Relaxed structures: Pd(001) on Nb2O5(111) (B-type pentoxide structure)

The metal film is strained to fit the substrate, and the learned potential PET-MAD placed it. DFT then relaxed the substrate's upper half and the film's two nearest planes, with the rest of the film rigid.

The substrate's slab alone (24 Nb and 60 O atoms), relaxed in r2SCAN+rVV10:
84
Lattice="6.4494 7.3714 0 -7.2213 7.3714 0 0 0 27.9642" pbc="T T F"
O -4.645 8.405 5.5
O 2.191 8.405 5.5
O -6.838 7.089 5.931
O -0.003 7.089 5.931
O -4.43 4.895 5.97
O 2.406 4.895 5.97
O 0.567 2.934 6.226
O 0.181 10.305 6.226
O -2.388 2.813 6.386
Nb -4.763 10.003 6.434
Nb 2.073 10.003 6.434
O -2.774 10.184 6.386
Nb -4.729 6.618 6.453
Nb 2.106 6.618 6.453
O -2.923 7.046 7.075
O 3.912 7.046 7.075
O -1.076 5.018 7.196
O -1.462 12.39 7.196
Nb -0.902 3.211 7.415
Nb -1.027 6.946 7.417
Nb 5.808 6.946 7.417
Nb -1.288 10.582 7.415
O -5.725 6.429 7.998
O 1.11 6.429 7.998
O -4.891 9.398 8.12
O 1.944 9.398 8.12
O -0.257 1.318 8.31
O -0.643 8.69 8.31
O 0.539 3.811 9.027
O 0.153 11.182 9.027
O -2.051 3.158 9.089
O -2.437 10.53 9.089
O -1.093 6.174 9.511
O -1.479 13.545 9.511
O -3.977 5.498 9.834
Nb 0.945 5.501 9.843
O 2.858 5.498 9.834
Nb 0.559 12.872 9.843
Nb 1.108 1.869 9.9
Nb 0.722 9.241 9.9
O -5.772 7.511 10.266
O 1.063 7.511 10.266
O -2.896 8.11 10.394
O 3.94 8.11 10.394
Nb -2.369 2.767 10.797
Nb -2.527 6.381 10.761
Nb 4.309 6.381 10.761
O -4.682 10.111 10.818
Nb -2.756 10.138 10.798
O 2.154 10.111 10.818
O -0.382 2.144 11.059
O -0.768 9.517 11.059
O 0.553 5.083 11.577
O 0.164 12.454 11.577
O -2.009 4.436 11.658
O -2.398 11.808 11.659
O -1.252 6.906 12.324
O 5.581 6.907 12.324
O -3.846 6.204 12.494
O 2.988 6.212 12.495
O -2.836 9.206 12.811
O 3.997 9.209 12.811
O -5.721 8.684 13.063
O 1.115 8.692 13.058
Nb -0.461 1.261 13.24
Nb -0.85 8.633 13.24
Nb -0.573 5.027 13.27
Nb -0.962 12.398 13.27
O -0.383 3.247 13.584
O -0.77 10.619 13.587
Nb -4.251 9.17 14.022
Nb 2.582 9.181 14.02
Nb -3.963 5.737 14.193
Nb 2.872 5.749 14.196
O 0.884 5.63 14.264
O 0.494 13.004 14.261
O -2.104 5.364 14.413
O -2.495 12.735 14.414
O 2.745 3.553 14.535
O 2.359 10.938 14.536
O -0.687 0.816 14.877
O -1.071 8.186 14.877
O -4.009 7.53 15.003
O 2.824 7.541 15.005

The substrate's slab alone (24 Nb and 60 O atoms), relaxed in r2SCAN+rVV10:
84
Lattice="6.4494 7.3714 0 -7.2213 7.3714 0 0 0 27.9642" pbc="T T F"
O -4.645 8.405 5.5
O 2.191 8.405 5.5
O -6.838 7.089 5.931
O -0.003 7.089 5.931
O -4.43 4.895 5.97
O 2.406 4.895 5.97
O 0.567 2.934 6.226
O 0.181 10.305 6.226
O -2.388 2.813 6.386
Nb -4.763 10.003 6.434
Nb 2.073 10.003 6.434
O -2.774 10.184 6.386
Nb -4.729 6.618 6.453
Nb 2.106 6.618 6.453
O -2.923 7.046 7.075
O 3.912 7.046 7.075
O -1.076 5.018 7.196
O -1.462 12.39 7.196
Nb -0.902 3.211 7.415
Nb -1.027 6.946 7.417
Nb 5.808 6.946 7.417
Nb -1.288 10.582 7.415
O -5.725 6.429 7.998
O 1.11 6.429 7.998
O -4.891 9.398 8.12
O 1.944 9.398 8.12
O -0.257 1.318 8.31
O -0.643 8.69 8.31
O 0.539 3.811 9.027
O 0.153 11.182 9.027
O -2.051 3.158 9.089
O -2.437 10.53 9.089
O -1.093 6.174 9.511
O -1.479 13.545 9.511
O -3.977 5.498 9.834
Nb 0.945 5.501 9.843
O 2.858 5.498 9.834
Nb 0.559 12.872 9.843
Nb 1.108 1.869 9.9
Nb 0.722 9.241 9.9
O -5.772 7.511 10.266
O 1.063 7.511 10.266
O -2.896 8.11 10.394
O 3.94 8.11 10.394
Nb -2.402 2.79 10.804
Nb -2.534 6.391 10.778
Nb 4.301 6.391 10.778
O -4.713 10.134 10.799
O 2.122 10.134 10.799
Nb -2.788 10.161 10.804
O -0.367 2.093 11.146
O -0.753 9.465 11.146
O -1.991 4.451 11.64
O 0.597 5.1 11.578
O -2.377 11.823 11.64
O 0.211 12.471 11.578
O -1.188 6.942 12.351
O 5.647 6.942 12.351
O -3.778 6.23 12.551
O 3.058 6.23 12.551
O -2.957 9.215 12.651
O 3.878 9.215 12.651
Nb -0.422 1.336 13.232
Nb -0.808 8.707 13.232
Nb -0.529 5.068 13.257
Nb -0.915 12.44 13.257
O -0.369 3.256 13.471
O -0.755 10.627 13.471
O -5.753 8.597 13.579
O 1.082 8.597 13.579
Nb -3.896 5.636 14.238
Nb 2.94 5.636 14.238
Nb -3.942 9.023 14.197
Nb 2.893 9.023 14.197
O 0.944 5.466 14.293
O 0.558 12.837 14.293
O -2.006 5.341 14.443
O -2.392 12.713 14.443
O -1.834 8.555 14.714
O 5.001 8.555 14.714
O -4.239 10.749 14.685
O 2.596 10.749 14.685
O -4.021 7.244 15.16
O 2.814 7.244 15.16

The strained film alone (52 Pd atoms), relaxed in r2SCAN+rVV10:
52
Lattice="6.4494 7.3714 0 -7.2213 7.3714 0 0 0 27.9642" pbc="T T F"
Pd -0.285 2.519 17.498
Pd 2.314 3.086 17.498
Pd -3.558 4.787 17.498
Pd -0.959 5.354 17.498
Pd 1.64 5.921 17.498
Pd 4.24 6.488 17.498
Pd -6.832 7.055 17.498
Pd -4.233 7.622 17.498
Pd -1.633 8.189 17.498
Pd 0.966 8.756 17.498
Pd 3.565 9.323 17.498
Pd -2.308 11.024 17.498
Pd 0.292 11.591 17.498
Pd -1.923 3.651 19.393
Pd 0.677 4.218 19.393
Pd 3.276 4.785 19.393
Pd -5.196 5.919 19.393
Pd -2.597 6.486 19.393
Pd 0.002 7.053 19.393
Pd 2.602 7.62 19.393
Pd 5.201 8.187 19.393
Pd -5.87 8.754 19.393
Pd -3.271 9.321 19.393
Pd -0.672 9.889 19.393
Pd 1.928 10.456 19.393
Pd -1.346 12.724 19.393
Pd -0.286 2.517 21.305
Pd 2.313 3.084 21.305
Pd -3.56 4.785 21.305
Pd -0.96 5.352 21.305
Pd 1.639 5.919 21.305
Pd 4.238 6.486 21.305
Pd -6.833 7.053 21.305
Pd -4.234 7.62 21.305
Pd -1.634 8.187 21.305
Pd 0.965 8.754 21.305
Pd 3.564 9.321 21.305
Pd -2.309 11.022 21.305
Pd 0.291 11.589 21.305
Pd -1.923 3.651 23.251
Pd 0.677 4.218 23.251
Pd 3.276 4.785 23.251
Pd -5.196 5.919 23.251
Pd -2.597 6.486 23.251
Pd 0.002 7.053 23.251
Pd 2.602 7.62 23.251
Pd 5.201 8.187 23.251
Pd -5.871 8.754 23.251
Pd -3.271 9.321 23.251
Pd -0.672 9.888 23.251
Pd 1.927 10.455 23.251
Pd -1.346 12.723 23.251
